Relaxed structures: Co4N

In Co4N, one Co atom in 32 (12-fold site) was replaced by Fe or Ir. All runs used one cell of 40 atoms, in which the atoms and the lattice relaxed.

Fe substituting for Co (12-fold site) in Co4N (Pm-3m), 1 in 32, spin-polarized, relaxed in r2SCAN:
{"group": "Pm-3m", "cell": {"a": 7.413}, "sites": [["Co", "1b", 0.5, 0.5, 0.5], ["Co", "3c", 0, 0.5, 0.5], ["Co", "3d", 0, 0, 0.5], ["Co", "12i", 0, 0.2478, 0.2478], ["Co", "12j", 0.2518, 0.2518, 0.5], ["Fe", "1a", 0, 0, 0], ["N", "8g", 0.2502, 0.2502, 0.2502]]}

Fe substituting for Co (12-fold site) in Co4N (Pm-3m), 1 in 32, spin-polarized, relaxed in PBEsol:
{"group": "Pm-3m", "cell": {"a": 7.344}, "sites": [["Co", "1b", 0.5, 0.5, 0.5], ["Co", "3c", 0, 0.5, 0.5], ["Co", "3d", 0, 0, 0.5], ["Co", "12i", 0, 0.2495, 0.2495], ["Co", "12j", 0.2503, 0.2503, 0.5], ["Fe", "1a", 0, 0, 0], ["N", "8g", 0.2502, 0.2502, 0.2502]]}

Ir substituting for Co (12-fold site) in Co4N (Pm-3m), 1 in 32, spin-polarized, relaxed in r2SCAN:
{"group": "Pm-3m", "cell": {"a": 7.427}, "sites": [["Co", "1b", 0.5, 0.5, 0.5], ["Co", "3c", 0, 0.5, 0.5], ["Co", "3d", 0, 0, 0.5], ["Co", "12i", 0, 0.25, 0.25], ["Co", "12j", 0.251, 0.251, 0.5], ["Ir", "1a", 0, 0, 0], ["N", "8g", 0.2507, 0.2507, 0.2507]]}

Ir substituting for Co (12-fold site) in Co4N (Pm-3m), 1 in 32, spin-polarized, relaxed in PBEsol:
{"group": "Pm-3m", "cell": {"a": 7.357}, "sites": [["Co", "1b", 0.5, 0.5, 0.5], ["Co", "3c", 0, 0.5, 0.5], ["Co", "3d", 0, 0, 0.5], ["Co", "12i", 0, 0.255, 0.255], ["Co", "12j", 0.25, 0.25, 0.5], ["Ir", "1a", 0, 0, 0], ["N", "8g", 0.25, 0.25, 0.25]]}
